Relaxed point defects in BaBeO2 (R-3c)

Each is one defect in a periodic cell, named by the atoms that it adds and removes. Nearby atoms may have rearranged, and its site needn't be the most stable one. Unless it was free, the lattice is the bulk crystal's, which may come from another functional.

One interstitial Au atom (AuBa24Be24O48, charge +3), loosely relaxed in r2SCAN:
97
Lattice="6.5212 -3.765 -9.9447 0 7.53 -9.9447 6.5212 3.765 9.9447" pbc="T T T"
O 7.265 2.382 -14.48
Be 8.03 3.735 -14.489
O 7.295 5.095 -14.544
Be 5.722 2.455 -14.41
O 4.925 3.783 -14.438
Be 5.76 5.088 -14.428
Ba 7.142 0.109 -13.104
Ba 3.022 5.09 -13.074
Ba 9.336 6.111 -13.091
O 8.053 1.112 -10.576
O 5.726 2.419 -10.557
Be 7.272 2.465 -10.566
O 3.427 3.802 -10.565
Be 4.985 3.776 -10.568
O 8.065 3.79 -10.605
O 5.716 5.14 -10.586
Be 7.257 5.106 -10.566
O 8.061 6.443 -10.533
Ba 5.921 0.061 -9.31
Ba 9.986 4.979 -9.263
Ba 3.689 6.176 -9.233
O 12.439 6.22 -8.489
O 5.866 -2.595 -8.401
Ba 9.5 1.295 -8.05
Ba 2.965 2.417 -8.099
Ba 7.174 7.515 -8.082
O 8.053 -1.109 -7.97
O 1.583 4.807 -7.981
Be 11.484 7.433 -8.034
Be 7.433 -2.462 -7.884
Be 0.939 6.144 -7.91
O 10.032 7.405 -7.898
O 1.62 7.484 -7.688
O 5.011 1.068 -6.908
Be 5.784 2.425 -6.928
O 7.324 2.38 -6.925
O 4.977 3.739 -6.896
Be 8.062 3.729 -6.911
O 9.621 3.736 -6.871
Be 5.798 5.045 -6.909
O 7.339 5.085 -6.946
O 5.031 6.403 -6.886
O 1.571 2.652 -5.555
Ba 3.018 5.068 -5.574
O 8.06 8.622 -5.553
O 9.987 0.027 -5.548
Ba 7.173 0.082 -5.537
Ba 9.351 6.121 -5.485
Ba 3.7 1.403 -4.463
O 4.987 -1.095 -4.398
Ba 10.03 2.456 -4.379
O 11.475 4.874 -4.395
Ba 5.867 7.445 -4.418
O 3.059 7.498 -4.401
O 8.016 1.122 -3.063
O 3.425 3.79 -3.08
O 8.069 3.787 -3.056
O 5.708 2.441 -3.005
Be 7.248 2.481 -3.043
Be 4.984 3.797 -3.041
O 5.722 5.146 -3.027
Be 7.261 5.101 -3.024
O 8.034 6.459 -3.043
O 11.425 0.042 -2.261
O 3.012 0.121 -2.052
Be 5.613 9.987 -2.065
Be 12.107 1.381 -2.04
O 11.465 2.718 -1.97
O 4.993 8.634 -1.98
Ba 5.862 0.007 -1.869
Be 1.561 0.092 -1.915
Ba 3.539 6.227 -1.9
Ba 10.089 5.111 -1.848
O 0.606 1.306 -1.461
O 7.18 10.12 -1.548
Ba 9.363 1.349 -0.718
Ba 3.058 2.546 -0.686
Ba 7.127 7.469 -0.636
Au 0.001 -0.002 -0.002
O 4.985 1.083 0.583
Be 5.788 2.42 0.616
O 7.329 2.385 0.635
Be 8.06 3.749 0.617
O 9.618 3.723 0.615
Be 5.774 5.061 0.616
O 7.321 5.107 0.606
O 4.993 6.414 0.625
O 4.981 3.736 0.654
Ba 3.709 1.413 3.14
Ba 10.034 2.441 3.126
Ba 5.906 7.423 3.153
Be 7.286 2.438 4.476
O 8.122 3.743 4.485
Be 5.016 3.792 4.538
O 5.781 5.144 4.53
Be 7.324 5.072 4.459
O 5.751 2.431 4.591

One interstitial Au atom (AuBa24Be24O48, charge +1), loosely relaxed in r2SCAN:
97
Lattice="6.5212 -3.765 -9.9447 0 7.53 -9.9447 6.5212 3.765 9.9447" pbc="T T T"
Be 5.753 2.465 -14.495
O 4.953 3.793 -14.535
O 7.298 2.433 -14.448
Be 8.051 3.775 -14.379
Be 5.771 5.095 -14.41
O 7.318 5.139 -14.345
Ba 7.173 0.119 -13.123
Ba 3.012 5.063 -13.094
Ba 9.474 6.15 -13.087
O 3.48 3.795 -10.572
O 8.116 6.459 -10.571
O 8.06 1.104 -10.537
O 5.762 2.429 -10.495
Be 7.307 2.469 -10.507
Be 5.033 3.795 -10.509
O 8.124 3.783 -10.513
O 5.78 5.15 -10.499
Be 7.326 5.108 -10.523
Ba 5.898 0.064 -9.275
Ba 10.115 5.116 -9.269
Ba 3.542 6.206 -9.346
O 8.061 -1.152 -8.067
Ba 9.486 1.298 -8.111
Ba 2.954 2.433 -8.093
O 1.536 4.815 -8.084
Ba 7.173 7.509 -8.107
O 5.785 -2.551 -7.958
Be 7.376 -2.509 -7.94
Be 0.78 6.143 -7.877
O 1.606 7.456 -7.87
O 9.954 7.448 -7.795
O 12.277 6.095 -7.703
Be 11.471 7.381 -7.663
Be 8.03 3.731 -6.951
O 4.982 1.078 -6.885
Be 5.753 2.432 -6.891
O 7.295 2.373 -6.937
O 4.954 3.749 -6.856
O 9.584 3.723 -6.908
Be 5.763 5.065 -6.901
O 7.304 5.088 -6.94
O 5.004 6.424 -6.864
Ba 7.167 0.034 -5.586
O 9.966 0.017 -5.582
O 1.56 2.636 -5.594
Ba 2.98 5.105 -5.618
Ba 9.381 6.109 -5.541
O 8.014 8.603 -5.545
Ba 10.03 2.499 -4.464
O 4.993 -1.091 -4.401
Ba 3.586 1.379 -4.376
O 11.495 4.89 -4.422
O 3.087 7.532 -4.361
Ba 5.905 7.451 -4.361
O 8.024 1.087 -3.175
O 5.721 2.408 -3.086
Be 7.253 2.439 -3.1
O 3.456 3.806 -3.102
Be 5.006 3.778 -3.061
O 8.106 3.72 -2.954
O 5.774 5.114 -2.996
Be 7.31 5.052 -2.976
O 8.091 6.395 -3.039
O 0.861 1.365 -2.241
Be 12.365 1.413 -2.171
Be 1.579 0.001 -2.055
O 11.514 2.68 -2.099
Be 5.855 9.914 -1.967
O 7.376 9.926 -1.967
Ba 5.866 -0.055 -1.902
O 3.116 -0.006 -1.911
O 11.617 0.016 -1.868
Ba 10.181 5.138 -1.892
Ba 3.574 6.211 -1.851
O 5.022 8.642 -1.897
Ba 9.304 1.474 -0.841
Ba 2.948 2.426 -0.689
Ba 7.192 7.51 -0.638
Au 12.159 0.49 0.062
O 4.984 1.1 0.586
Be 5.762 2.444 0.573
O 7.311 2.42 0.623
O 4.952 3.76 0.552
Be 8.043 3.786 0.609
O 9.604 3.765 0.564
Be 5.756 5.079 0.573
O 7.298 5.133 0.644
O 4.982 6.429 0.583
Ba 3.67 1.364 3.104
Ba 9.995 2.428 3.113
Ba 5.917 7.387 3.088
O 8.082 3.727 4.449
Be 7.251 2.424 4.48
Be 4.994 3.772 4.477
O 5.751 5.112 4.531
Be 7.297 5.059 4.472
O 5.705 2.405 4.555

One interstitial Au atom (AuBa24Be24O48, charge -1), loosely relaxed in r2SCAN:
97
Lattice="6.5212 -3.765 -9.9447 0 7.53 -9.9447 6.5212 3.765 9.9447" pbc="T T T"
Be 5.755 2.438 -14.394
O 7.302 2.365 -14.408
Be 8.063 3.715 -14.393
O 4.967 3.771 -14.407
Be 5.803 5.075 -14.393
O 7.352 5.091 -14.407
Ba 7.121 -0.032 -13.104
Ba 2.985 5.127 -13.1
Ba 9.521 6.128 -13.104
O 8.032 1.05 -10.544
O 5.729 2.395 -10.46
Be 7.278 2.41 -10.472
O 8.114 3.714 -10.457
O 3.464 3.796 -10.542
Be 5.018 3.77 -10.471
Be 7.326 5.048 -10.469
O 5.779 5.12 -10.456
O 8.125 6.381 -10.539
Ba 5.901 -0.08 -9.309
Ba 10.169 5.106 -9.309
Ba 3.546 6.207 -9.312
Ba 9.617 1.264 -8.112
Ba 2.858 2.313 -8.115
Ba 7.153 7.644 -8.12
O 8.124 -1.143 -8.011
O 1.517 4.813 -8.013
O 9.981 7.554 -8.008
Be 7.326 -2.481 -7.904
O 5.775 -2.412 -7.883
Be 0.759 6.175 -7.906
O 12.253 6.154 -7.885
O 1.597 7.482 -7.882
Be 11.539 7.532 -7.905
Be 5.754 2.435 -7.017
O 7.305 2.365 -7.04
Be 8.063 3.716 -7.015
O 4.962 3.767 -7.037
Be 5.799 5.074 -7.013
O 7.348 5.094 -7.033
O 4.958 1.096 -6.911
O 9.621 3.694 -6.91
O 5.041 6.436 -6.908
Ba 7.177 0.037 -5.612
O 10.05 0.093 -5.583
O 1.626 2.526 -5.584
Ba 3.018 5.041 -5.611
Ba 9.432 6.138 -5.612
O 7.945 8.604 -5.584
O 5.049 -1.095 -4.378
O 11.477 4.869 -4.378
O 3.095 7.453 -4.377
Ba 3.694 1.346 -4.338
Ba 10.043 2.484 -4.337
Ba 5.879 7.408 -4.333
O 8.075 1.064 -3.122
O 5.763 2.386 -3.058
O 8.106 3.746 -3.054
O 3.456 3.754 -3.12
O 5.757 5.095 -3.05
O 8.093 6.409 -3.119
Be 7.306 2.424 -3.01
Be 5.019 3.74 -3.009
Be 7.301 5.062 -3.007
Be 1.543 -0.02 -1.966
Be 12.298 1.295 -1.966
Be 5.781 9.952 -1.968
O 3.106 -0.033 -1.855
O 11.497 -0.027 -1.922
O 0.798 1.334 -1.921
O 11.528 2.654 -1.853
O 4.989 8.604 -1.854
O 7.326 9.92 -1.919
Ba 5.958 -0.015 -1.814
Ba 10.087 5.12 -1.819
Ba 3.575 6.127 -1.82
Ba 9.564 1.236 -0.641
Ba 2.866 2.371 -0.644
Ba 7.2 7.61 -0.646
O 7.251 2.314 -0.057
O 4.948 3.841 -0.052
O 7.422 5.071 -0.047
Be 5.733 2.504 0.252
Be 8.017 3.661 0.252
Be 5.872 5.06 0.253
O 4.933 1.193 0.608
O 9.552 3.623 0.606
O 5.138 6.408 0.611
Au 6.541 3.732 2.484
Ba 3.708 1.401 3.146
Ba 9.984 2.461 3.141
Ba 5.924 7.365 3.149
Be 7.208 2.422 4.717
Be 5.064 3.82 4.716
Be 7.349 4.98 4.717
O 5.658 2.411 5.024
O 8.132 3.642 5.022
O 5.829 5.169 5.014

One interstitial Au atom (AuBa24Be24O48, charge -2, atomic moments summing to 0.4 μB), loosely relaxed in r2SCAN:
97
Lattice="6.5212 -3.765 -9.9447 0 7.53 -9.9447 6.5212 3.765 9.9447" pbc="T T T"
Be 5.751 2.433 -14.373
O 7.297 2.366 -14.385
Be 8.061 3.715 -14.374
O 4.965 3.768 -14.402
Be 5.797 5.073 -14.394
O 7.348 5.09 -14.393
Ba 7.107 -0.058 -13.111
Ba 2.974 5.142 -13.119
Ba 9.544 6.13 -13.118
O 3.467 3.799 -10.569
O 8.133 6.379 -10.566
O 8.041 1.054 -10.527
O 5.734 2.395 -10.47
Be 7.284 2.411 -10.471
O 8.116 3.716 -10.46
Be 5.019 3.769 -10.491
O 5.784 5.118 -10.478
Be 7.33 5.051 -10.49
Ba 5.906 -0.075 -9.309
Ba 10.179 5.105 -9.32
Ba 3.555 6.208 -9.32
Ba 9.663 1.243 -8.101
Ba 2.805 2.299 -8.11
Ba 7.136 7.669 -8.099
O 8.135 -1.136 -8.006
O 1.521 4.819 -8.017
O 9.982 7.564 -8.009
Be 7.336 -2.474 -7.916
O 5.783 -2.4 -7.882
Be 0.762 6.182 -7.935
O 12.257 6.167 -7.92
O 1.6 7.488 -7.926
Be 11.542 7.545 -7.916
Be 5.745 2.428 -7.005
O 7.299 2.353 -7.039
Be 8.06 3.704 -7.003
O 4.96 3.76 -6.993
Be 5.798 5.066 -6.984
O 7.345 5.082 -6.997
O 4.946 1.089 -6.916
O 9.62 3.685 -6.91
O 5.041 6.429 -6.901
Ba 7.166 0.027 -5.612
O 10.06 0.092 -5.565
Ba 3.007 5.049 -5.601
Ba 9.432 6.139 -5.602
O 1.647 2.592 -5.504
O 7.944 8.593 -5.541
O 5.041 -1.1 -4.394
O 11.468 4.87 -4.353
O 3.092 7.45 -4.352
Ba 3.689 1.33 -4.331
Ba 10.061 2.486 -4.333
Ba 5.875 7.411 -4.326
O 8.085 1.071 -3.138
O 5.772 2.387 -3.102
O 3.462 3.744 -3.097
O 8.108 3.75 -3.09
O 5.754 5.092 -3.065
O 8.088 6.412 -3.126
Be 7.312 2.428 -3.044
Be 5.023 3.736 -3.023
Be 7.298 5.064 -3.004
Be 1.537 -0.017 -1.952
Be 5.783 9.949 -1.971
O 3.097 -0.026 -1.877
O 11.495 -0.032 -1.886
O 0.788 1.332 -1.874
Be 12.291 1.29 -1.933
O 4.993 8.602 -1.85
O 7.327 9.921 -1.91
Ba 5.958 0.013 -1.809
O 11.518 2.647 -1.839
Ba 10.066 5.109 -1.801
Ba 3.592 6.121 -1.801
Ba 9.547 1.241 -0.642
Ba 2.882 2.374 -0.642
Ba 7.195 7.606 -0.648
O 7.424 5.056 -0.174
O 7.243 2.298 -0.054
O 4.947 3.83 -0.002
Be 7.998 3.661 0.232
Be 5.727 2.481 0.343
Be 5.894 5.055 0.264
O 4.914 1.126 0.531
O 9.542 3.627 0.588
O 5.137 6.42 0.567
Au 6.543 3.74 2.485
Ba 3.758 1.414 3.131
Ba 9.943 2.482 3.125
Ba 5.938 7.344 3.123
Be 7.355 5.002 4.627
Be 7.188 2.428 4.705
Be 5.082 3.823 4.736
O 8.134 3.653 4.974
O 5.837 5.186 5.019
O 5.657 2.427 5.141

One interstitial Au atom (AuBa24Be24O48, atomic moments summing to 0.7 μB), loosely relaxed in r2SCAN:
97
Lattice="6.5212 -3.765 -9.9447 0 7.53 -9.9447 6.5212 3.765 9.9447" pbc="T T T"
Be 5.764 2.435 -14.382
O 7.308 2.372 -14.392
Be 8.061 3.723 -14.382
O 4.97 3.762 -14.393
Be 5.798 5.068 -14.382
O 7.344 5.092 -14.39
Ba 7.134 0.007 -13.068
Ba 3.009 5.09 -13.067
Ba 9.477 6.127 -13.066
O 8.047 1.06 -10.545
O 5.738 2.392 -10.474
Be 7.284 2.415 -10.484
O 8.111 3.721 -10.473
O 3.466 3.778 -10.541
Be 5.021 3.761 -10.482
Be 7.318 5.048 -10.483
O 5.774 5.111 -10.473
O 8.11 6.387 -10.542
Ba 5.9 -0.062 -9.31
Ba 10.157 5.09 -9.314
Ba 3.567 6.199 -9.314
Ba 9.554 1.285 -8.118
Ba 2.904 2.356 -8.12
Ba 7.158 7.58 -8.117
Be 7.316 -2.478 -7.961
O 8.112 -1.139 -8.038
O 1.529 4.822 -8.039
Be 0.766 6.181 -7.963
O 9.981 7.541 -8.036
Be 11.539 7.523 -7.961
O 5.768 -2.417 -7.946
O 12.26 6.152 -7.948
O 1.593 7.491 -7.947
Be 5.765 2.432 -6.958
O 7.313 2.371 -6.973
Be 8.062 3.726 -6.958
O 4.967 3.759 -6.972
Be 5.794 5.069 -6.957
O 7.342 5.097 -6.971
O 4.968 1.094 -6.883
O 9.62 3.707 -6.883
O 5.032 6.427 -6.881
Ba 7.169 0.014 -5.609
O 10.007 0.046 -5.563
O 1.606 2.588 -5.567
Ba 2.996 5.06 -5.608
Ba 9.45 6.156 -5.607
O 8.008 8.592 -5.565
O 5.036 -1.106 -4.377
O 11.491 4.863 -4.379
O 3.095 7.47 -4.379
Ba 3.691 1.343 -4.329
Ba 10.043 2.467 -4.33
Ba 5.897 7.411 -4.327
O 8.062 1.064 -3.105
O 3.461 3.763 -3.102
O 8.101 6.397 -3.102
O 5.751 2.391 -3.001
Be 7.295 2.419 -2.995
O 8.107 3.733 -2.998
Be 5.018 3.751 -2.995
O 5.766 5.102 -2.997
Be 7.311 5.056 -2.993
Be 1.542 -0.033 -1.981
O 11.497 -0.014 -1.977
O 0.811 1.328 -1.976
Be 12.309 1.3 -1.98
O 7.316 9.911 -1.977
Be 5.771 9.957 -1.981
Ba 5.93 -0.052 -1.854
O 3.098 -0.046 -1.873
O 11.542 2.655 -1.871
Ba 10.135 5.115 -1.851
Ba 3.558 6.169 -1.852
O 4.982 8.616 -1.873
Ba 9.569 1.26 -0.644
Ba 2.879 2.362 -0.642
Ba 7.178 7.604 -0.647
O 7.282 2.344 0.161
O 4.959 3.798 0.17
O 7.38 5.084 0.168
Be 5.738 2.444 0.322
Be 8.065 3.696 0.322
Be 5.819 5.086 0.325
O 4.954 1.131 0.589
O 9.594 3.673 0.589
O 5.074 6.421 0.593
Au 6.532 3.729 2.484
Ba 3.656 1.356 3.14
Ba 10.052 2.438 3.141
Ba 5.917 7.435 3.141
Be 7.263 2.398 4.646
Be 5.016 3.789 4.648
Be 7.342 5.04 4.644
O 5.701 2.401 4.806
O 8.122 3.687 4.797
O 5.798 5.141 4.804

One interstitial Au atom (AuBa24Be24O48, charge +2, atomic moments summing to 0.9 μB), loosely relaxed in r2SCAN:
97
Lattice="6.5212 -3.765 -9.9447 0 7.53 -9.9447 6.5212 3.765 9.9447" pbc="T T T"
Be 8.029 3.739 -14.451
O 7.296 5.101 -14.485
O 7.271 2.386 -14.444
Be 5.727 2.454 -14.389
O 4.926 3.78 -14.413
Be 5.758 5.086 -14.402
Ba 7.142 0.081 -13.095
Ba 3.001 5.094 -13.076
Ba 9.361 6.123 -13.083
O 8.046 1.103 -10.57
O 3.43 3.806 -10.563
O 8.067 3.778 -10.577
O 5.721 5.141 -10.558
O 5.719 2.414 -10.532
Be 7.267 2.456 -10.548
Be 4.988 3.778 -10.549
Be 7.263 5.097 -10.549
O 8.062 6.437 -10.54
Ba 5.921 0.014 -9.325
Ba 10.019 5.026 -9.282
Ba 3.63 6.192 -9.258
O 12.375 6.179 -8.286
O 5.818 -2.549 -8.228
Ba 9.504 1.298 -8.067
Ba 2.963 2.412 -8.105
Ba 7.174 7.517 -8.088
O 8.068 -1.121 -7.987
O 1.589 4.821 -7.998
Be 11.477 7.446 -7.994
Be 7.389 -2.466 -7.879
Be 0.889 6.151 -7.902
O 9.991 7.436 -7.938
O 1.617 7.484 -7.698
O 5.016 1.067 -6.904
Be 5.784 2.425 -6.92
O 7.325 2.383 -6.913
O 4.972 3.737 -6.881
Be 8.057 3.737 -6.902
O 9.615 3.744 -6.869
Be 5.787 5.049 -6.9
O 7.328 5.093 -6.923
O 5.019 6.406 -6.883
O 9.986 0.026 -5.562
Ba 7.172 0.061 -5.553
O 1.566 2.653 -5.567
Ba 3.006 5.079 -5.587
O 8.057 8.62 -5.56
Ba 9.37 6.13 -5.498
Ba 3.679 1.396 -4.451
O 4.988 -1.095 -4.39
Ba 10.039 2.449 -4.363
O 11.478 4.873 -4.385
O 3.061 7.501 -4.387
Ba 5.87 7.463 -4.398
O 8.029 1.121 -3.067
Be 7.26 2.477 -3.052
O 3.431 3.781 -3.08
O 8.075 3.789 -3.072
O 5.718 2.433 -3.028
Be 4.989 3.788 -3.05
O 5.721 5.143 -3.038
Be 7.262 5.1 -3.032
O 8.029 6.459 -3.047
O 11.429 0.043 -2.253
Be 5.658 9.994 -2.071
Be 1.569 0.08 -1.954
O 3.055 0.089 -2.011
Be 12.157 1.376 -2.048
O 11.456 2.705 -1.953
O 4.979 8.649 -1.963
Ba 5.876 0.008 -1.864
Ba 3.539 6.225 -1.884
Ba 10.082 5.117 -1.846
O 0.671 1.347 -1.664
O 7.229 10.075 -1.722
Ba 9.413 1.332 -0.689
Ba 3.028 2.504 -0.666
Ba 7.128 7.511 -0.624
Au 0.001 -0.001 -0.002
O 4.986 1.089 0.589
Be 5.783 2.429 0.598
O 7.325 2.384 0.608
O 4.98 3.747 0.627
Be 8.059 3.748 0.597
O 9.616 3.72 0.611
Be 5.78 5.069 0.596
O 7.327 5.11 0.579
O 5.001 6.422 0.62
Ba 3.682 1.402 3.131
Ba 10.049 2.43 3.121
Ba 5.906 7.449 3.142
Be 7.318 5.071 4.439
O 5.75 2.425 4.536
Be 7.288 2.439 4.452
O 8.119 3.745 4.462
Be 5.017 3.786 4.502
O 5.775 5.14 4.494
